Relaxed structures: amorphous Al40.5Si37.5Ta12Y10 oxynitride with 20% N

A learned potential made each cell by melting and quenching, and set its density. DFT then relaxed only the atoms.

A cell of the glass (Al13N10O41Si11Ta4Y3), relaxed in r2SCAN:
82
Lattice="10.157 0 0 0 10.157 0 0 0 10.157" pbc="T T T"
O 1.213 7.538 0.109
Si 4.476 10.111 0.243
O 5.888 9.362 0.331
O 6.787 6.411 0.385
O 7.465 1.613 0.698
O 2.091 3.153 1.027
O 4.405 1.183 1.188
Al 7.988 5.544 1.26
O 1.748 9.626 1.547
O 7.117 4.035 1.668
O 3.941 5.031 1.825
Si 7.945 2.599 1.858
O 9.494 2.928 2.033
Y 4.965 3.1 1.976
Al 0.917 3.589 2.252
Si 2.912 5.855 2.726
N 1.257 5.344 2.773
O 3.165 7.528 2.761
O 8.358 6.306 2.891
O 7.134 2.021 3.159
Ta 2.167 9.377 3.406
Al 10.102 6.412 3.494
O 3.447 0.564 3.731
O 5.88 7.417 3.69
O 0.416 8.08 3.707
O 8.186 9.834 3.991
O 1.135 3.049 4.105
Si 7.207 6.645 4.147
O 0.743 0.344 4.195
O 4.643 3.082 4.25
N 3.324 5.542 4.42
Al 4.169 7.364 4.393
Si 7.584 1.095 4.452
O 6.763 5.167 4.72
Al 1.614 4.757 4.826
Al 9.429 8.948 4.751
Al 4.523 1.401 4.93
Si 0.389 1.78 4.911
O 8.94 1.926 5.01
O 2.926 8.552 5.005
O 0.033 5.618 5.105
O 8.302 7.337 5.225
Ta 4.982 4.682 5.326
N 6.231 0.937 5.425
O 4.958 6.736 5.931
O 1.049 1.703 6.385
O 9.998 9.226 6.402
O 3.738 1.358 6.526
Al 9.231 6.264 6.496
O 1.892 4.492 6.589
Al 6.007 0.091 7.018
N 4.918 3.997 7.039
O 4.62 9.141 6.956
Y 2.402 9.695 7.12
Si 4.519 7.549 7.28
O 2.915 7.319 7.446
Al 1.3 3.051 7.456
O 8.101 5.384 7.538
Al 4.338 2.423 7.83
Al 1.907 5.917 7.784
N 7.242 9.129 7.798
N 0.247 6.659 7.858
Ta 9.13 9.515 8.114
O 10.076 3.598 8.263
O 8.714 1.137 8.368
O 5.769 1.386 8.366
N 5.45 7.071 8.531
O 2.616 2.569 8.572
Si 8.896 4.543 8.745
Y 5.826 4.996 8.944
O 0.857 9.738 8.933
O 7.579 3.605 9.123
Al 7.355 1.865 9.156
O 2.467 5.083 9.222
Ta 6.811 8.073 9.449
Si 10.013 6.935 9.507
N 3.291 9.463 9.486
N 8.825 8.183 9.611
O 4.484 3.461 9.855
Si 2.836 3.664 9.852
Si 1.78 9.082 10.147
N 9.337 5.468 10.154

A cell of the glass (Al12N10O39Si12Ta3Y3), relaxed in r2SCAN:
79
Lattice="10.0538 0 0 0 10.0538 0 0 0 10.0538" pbc="T T T"
N 0.561 5.795 0.181
Al 4.499 8.025 0.217
O 2.631 1.319 0.4
N 8.538 1.448 0.439
Si 6.858 1.087 0.628
N 0.085 8.806 0.64
Si 9.223 2.951 0.727
O 2.883 7.659 0.827
O 2.619 4.416 1.092
O 5.516 4.887 1.117
O 8.071 3.789 1.458
O 0.453 3.246 1.68
Al 0.989 4.973 1.79
O 7.548 6.573 1.779
O 5.379 8.108 1.799
O 6.179 1.124 2.102
Al 4.084 4.422 2.109
Al 7.039 4.953 2.139
Si 9.76 9.138 2.321
Si 6.914 7.891 2.423
Y 1.905 1.739 2.591
O 8.133 8.969 2.56
O 3.655 0.186 2.704
O 0.233 0.525 2.744
O 4.196 2.746 2.76
Si 4.853 1.255 3.024
Y 3.363 8.027 3.157
O 0.971 5.811 3.301
O 3.632 5.607 3.366
O 0.584 8.169 3.375
O 6.664 4.935 3.874
O 6.492 7.564 4.002
O 1.549 3.491 4.103
Al 2.326 5.119 4.5
Si 0.258 6.959 4.518
O 5.239 0.937 4.58
O 8.806 6.237 4.559
Si 7.188 6.234 4.656
O 3.25 8.977 5.215
O 2.075 1.276 5.266
Si 1.74 2.813 5.577
N 1.553 6.429 5.588
O 9.71 8.138 5.774
O 2.984 3.846 5.953
Ta 4.436 0.089 6.115
O 6.966 6.535 6.336
O 4.369 6.012 6.544
Y 1.202 9.618 6.508
O 0.465 2.974 6.577
Al 8.638 7.268 6.91
N 5.51 8.744 6.869
Si 5.417 7.043 7.116
O 5.151 1.6 7.29
Si 1.287 6.412 7.286
Al 3.794 4.499 7.413
O 3.01 0.366 7.57
O 7.956 2.641 7.573
N 9.719 5.974 7.605
Si 9.551 2.415 7.802
N 9.948 0.765 8.044
Al 6.305 2.684 8.058
O 2.309 5.368 8.107
O 8.121 8.465 8.091
O 5.483 4.269 8.198
O 1.492 7.841 8.174
O 3.147 3.163 8.641
Al 6.337 8.839 8.589
N 5.514 7.062 8.9
Ta 3.797 1.271 9.089
Si 9.399 5.258 9.099
N 9.964 3.51 9.182
O 7.814 5.294 9.328
Ta 9.013 9.785 9.42
Al 1.866 4.206 9.465
Al 6.106 5.38 9.483
O 4.606 9.575 9.459
O 5.816 2.007 9.71
Al 1.295 7.549 10.022
N 7.089 9.642 9.979

A cell of the glass (Al13N10O41Si11Ta4Y3), relaxed in r2SCAN:
82
Lattice="10.157 0 0 0 10.157 0 0 0 10.157" pbc="T T T"
O 2.557 0.025 0.063
Si 5.435 4.709 0.125
O 3.846 4.93 0.13
N 9.819 4.965 0.215
Ta 7.42 9.241 0.222
N 9.116 0.231 0.319
O 6.226 0.701 0.292
Al 3.718 8.864 0.434
Al 2.992 6.196 0.912
N 8.397 7.665 1.095
O 4.243 1.744 1.25
Al 2.775 0.822 1.706
O 5.949 4.762 1.661
Si 0.534 4.878 1.672
O 1.477 6.171 1.685
Si 9.465 0.636 1.945
O 1.471 3.577 1.867
Al 5.437 0.373 1.968
O 6.855 9.323 2.145
O 0.944 1.02 2.152
N 3.819 9.483 2.202
O 4.055 6.813 2.263
O 8.453 1.769 2.453
Al 5.394 5.842 2.879
Al 8.156 8.147 2.893
O 9.694 4.846 2.951
O 9.383 9.561 3.058
Al 1.247 2.498 3.183
Al 3.537 8.147 3.429
O 2.876 1.819 3.459
O 6.803 6.743 3.471
O 5.551 1.105 3.582
O 1.854 7.858 3.965
Y 7.397 2.294 4.247
Si 4.173 1.468 4.398
O 4.571 5.375 4.445
N 10.152 2.548 4.53
Si 9.617 4.189 4.465
N 8.996 7.311 4.48
Si 7.71 6.183 4.781
N 7.955 4.473 4.871
O 4.817 2.847 5.042
O 4.427 8.041 4.988
Y 10.144 0.259 5.08
Ta 0.647 7.165 5.187
O 3.666 0.387 5.428
O 8.092 0.416 5.449
Si 4.146 4.21 5.545
N 0.406 5.196 5.454
O 2.621 3.879 5.894
Al 5.029 6.638 5.952
O 6.795 6.458 6.104
O 0.673 8.66 6.41
Al 4.385 9.267 6.463
O 6.995 2.279 6.673
Si 1.507 4.811 6.661
Si 7.24 0.687 6.838
O 4.821 4.947 6.805
N 2.05 6.407 6.909
O 5.933 9.961 6.95
Y 6.857 4.289 7.437
O 4.764 7.638 7.393
O 2.939 9.433 7.656
O 0.969 4.042 7.989
O 8.237 0.375 8.105
Ta 1.816 7.86 8.081
O 8.722 5.157 8.172
O 0.742 0.896 8.301
O 3.848 1.755 8.536
Al 2.484 0.741 8.598
Al 5.826 7.44 8.733
O 7.541 7.974 8.818
Si 9.781 4.126 8.92
Si 9.447 1.044 9.003
O 9.125 2.652 9.025
N 0.223 7.683 9.043
O 6.17 5.807 9.282
O 5.904 3.366 9.484
Ta 8.958 6.713 9.68
Al 4.988 1.892 9.812
O 2.902 7.487 9.809
O 5.369 8.515 10.03

A cell of the glass (Al12N10O39Si12Ta3Y3), relaxed in r2SCAN:
79
Lattice="10.0538 0 0 0 10.0538 0 0 0 10.0538" pbc="T T T"
O 1.828 8.193 0.064
O 9.5 8.282 0.226
Y 7.367 8.931 0.247
Si 6.745 4.276 0.298
O 4.129 9.231 0.317
Al 8.751 2.057 0.712
Ta 1.867 2.226 0.98
O 3.792 6.69 0.994
O 1.341 0.378 1.289
Al 4.482 5.175 1.445
Al 0.64 7.721 1.424
N 0.159 2.918 1.479
O 2.781 4.084 1.517
N 6.295 4.718 1.864
O 1.174 6.216 2.114
O 7.99 1.774 2.421
O 7.196 9.304 2.416
Si 2.168 5.123 2.684
N 0.168 8.8 2.879
Al 9.299 2.923 3.082
O 8.121 6.756 3.063
N 2.593 1.59 3.163
O 3.703 5.54 3.219
Si 7.064 0.638 3.251
Al 7.295 5.21 3.305
Al 1.139 0.253 3.394
O 5.549 1.245 3.415
O 8.603 4.229 3.927
Ta 8.709 8.279 3.907
Si 4.099 1.698 4.027
O 1.456 4.363 3.967
O 0.172 1.817 4.065
Al 1.777 2.691 4.53
O 4.074 3.248 4.579
N 7.814 0.112 4.713
Al 4.377 4.974 4.776
O 6.168 5.458 4.773
O 0.96 9.847 5.198
O 0.04 7.522 5.254
O 3.691 0.885 5.363
N 7.484 7.752 5.669
Y 0.241 5.293 5.921
O 3.47 5.705 6.06
Si 6.968 6.22 6.083
Si 7.011 9.321 6.055
Y 9.461 1.127 6.196
O 1.199 2.801 6.206
N 2.881 8.423 6.167
Si 1.128 8.469 6.182
O 5.422 9.301 6.19
Si 3.897 9.76 6.445
O 8.193 5.278 6.616
Si 2.989 6.928 6.999
O 1.344 6.835 7.104
O 8.204 2.592 7.245
O 5.83 6.127 7.233
O 7.639 0.103 7.313
O 0.509 9.329 7.586
O 3.686 0.264 7.923
O 5.456 2.569 7.916
Al 1.432 3.12 7.956
O 0.139 4.325 8.03
Al 8.441 4.123 8.141
O 2.996 3.802 8.196
Al 7.002 1.702 8.283
O 3.652 7.113 8.486
Si 4.359 3.296 8.842
Si 5.924 6.076 8.833
N 1.285 1.684 9.175
O 7.456 5.392 9.198
Al 4.522 0.553 9.416
O 6.266 0.583 9.489
Ta 0.636 9.837 9.487
N 5.136 4.67 9.625
O 6.038 7.449 9.58
N 7.671 3.023 9.722
O 8.962 0.576 9.857
O 3.931 2.172 10.039
Si 3.459 7.824 9.998

A cell of the glass (Al11N10O38Si11Ta4Y3), relaxed in r2SCAN:
77
Lattice="9.9806 0 0 0 9.9806 0 0 0 9.9806" pbc="T T T"
O 4.82 6.857 0.206
O 8.553 5.075 0.422
O 1.74 4.449 0.482
Y 4.474 0.118 0.603
O 2.41 0.333 0.605
O 7.817 0.596 0.838
O 0.257 1.776 1.148
O 4.711 4.427 1.452
Si 0.357 7.348 1.548
Si 4.922 6.014 1.604
O 4.79 1.835 1.653
N 8.664 7.608 1.889
Al 8.577 2.033 1.994
O 7.06 3.073 2.099
Al 1.146 4.023 2.118
Ta 8.349 5.623 2.214
Al 7.767 9.243 2.169
Si 5.429 3.164 2.26
O 6.423 6.079 2.31
O 6.008 8.851 2.336
O 1.327 8.352 2.397
N 0.643 5.873 2.489
Y 1.772 0.682 2.716
N 3.895 6.844 2.701
O 9.501 3.499 2.841
O 3.671 9.596 2.968
O 8.539 0.577 3.217
O 2.187 3.025 3.246
Al 2.075 6.921 3.246
Si 4.655 8.36 3.16
O 4.957 3.528 3.843
O 7.904 5.001 4.042
Al 3.316 3.31 4.632
Al 9.128 3.867 4.64
Y 5.881 5.639 4.716
O 4.926 7.902 4.718
O 0.876 0.144 4.758
Al 9.14 0.676 4.978
O 1.785 7.271 4.973
O 2.91 4.919 5.353
O 0.268 4.927 5.506
N 8.818 2.37 5.62
O 7.281 6.955 5.645
Al 1.502 8.869 5.808
O 3.288 2.206 6.018
Si 4.623 8.684 6.147
N 8.609 9.379 6.145
O 5.871 9.75 6.123
O 3.151 9.247 6.187
Ta 1.608 5.816 6.356
O 5.217 4.949 6.695
Ta 7.44 8.253 6.895
Si 8.135 2.73 7.134
O 0.936 7.861 7.221
N 6.443 2.453 7.27
O 8.173 4.323 7.407
N 5.202 7.709 7.404
Al 5.868 0.805 7.522
Si 3.244 1.984 7.638
Si 5.543 3.748 7.791
N 2.799 5.897 8.15
O 0.469 5.192 8.152
O 4.28 0.773 8.264
O 1.792 1.753 8.264
O 4.054 3.261 8.283
O 8.599 7.219 8.304
Ta 4.685 6.194 8.359
O 8.672 1.895 8.508
O 6.975 9.781 8.548
Al 8.709 5.363 8.65
Si 0.104 8.032 8.651
O 6.01 4.822 8.955
Si 8.332 0.471 9.233
N 9.794 9.597 9.193
Si 1.575 5.573 9.331
Al 1.069 1.003 9.673
N 0.86 7.089 9.891

A cell of the glass (Al13N10O41Si11Ta4Y3), relaxed in r2SCAN:
82
Lattice="10.157 0 0 0 10.157 0 0 0 10.157" pbc="T T T"
O 3.617 7.35 0.029
O 2.512 1.439 0.138
O 5.947 8.976 0.194
O 5.297 1.784 0.442
N 0.85 7.364 0.525
O 3.732 4.003 1.043
O 7.441 0.775 1.192
O 9.561 2.627 1.227
O 8.693 8.166 1.228
Y 4.698 5.811 1.429
O 6.645 4.309 1.738
O 0.374 0.218 1.85
Al 1.996 0.953 1.827
Ta 6.333 2.464 2.028
Al 9.019 1.05 2.089
Y 0.799 4.46 2.062
Ta 6.9 8.835 2.072
O 9.275 5.656 2.379
O 6.592 6.974 2.46
Y 0.418 8.19 2.585
O 2.681 9.676 2.676
N 2.069 2.482 2.848
Al 7.629 5.558 2.815
N 5.456 9.632 2.838
O 7.93 2.134 3.211
O 3.9 7.473 3.227
O 5.091 2.461 3.316
O 8.354 9.699 3.307
O 1.589 6.273 3.387
Si 3.996 9.147 3.47
O 3.814 4.945 3.647
Al 3.553 3.171 3.83
Si 3.056 6.325 4.022
O 0.085 3.43 4.179
Si 1.261 2.26 4.361
Al 8.526 3.36 4.548
N 7.506 4.832 4.469
O 0.485 0.848 4.693
O 3.92 9.41 5.086
Ta 8.07 0.471 5.165
N 2.636 2.58 5.342
O 5.703 6.573 5.553
O 3.11 6.745 5.636
O 0.889 8.234 5.581
Si 6.471 5.12 5.727
N 6.474 10.03 5.66
O 8.156 2.23 5.793
O 5.335 4.003 6.045
Al 0.785 9.91 6.115
Si 4.954 9.813 6.355
Al 1.493 6.95 6.618
Si 4.528 7.007 6.59
O 9.193 9.936 6.607
Si 2.938 1.842 6.839
O 4.395 1.073 6.969
O 1.221 5.232 7.015
O 7.261 5.276 7.229
N 1.722 0.767 7.322
N 4.833 8.447 7.437
Al 4.568 4.193 7.588
O 4.288 5.915 7.737
N 3.079 3.187 8.083
O 1.924 7.644 8.141
Si 1.641 4.323 8.294
Al 8.694 9.96 8.315
O 7.117 0.437 8.448
O 9.13 8.381 8.818
Al 1.303 1.439 8.931
N 0.595 3.21 8.976
O 5.505 3.886 9.036
Ta 7.175 4.989 9.051
Al 5.08 7.827 9.22
O 9.672 1.01 9.295
O 7.968 3.258 9.433
O 2.057 5.349 9.508
Si 2.094 7.004 9.603
Si 9.408 2.628 9.746
O 8.716 5.967 9.692
O 6.041 6.387 9.78
Al 6.346 0.495 9.921
Al 3.869 2.803 9.953
Si 9.398 7.44 10.086
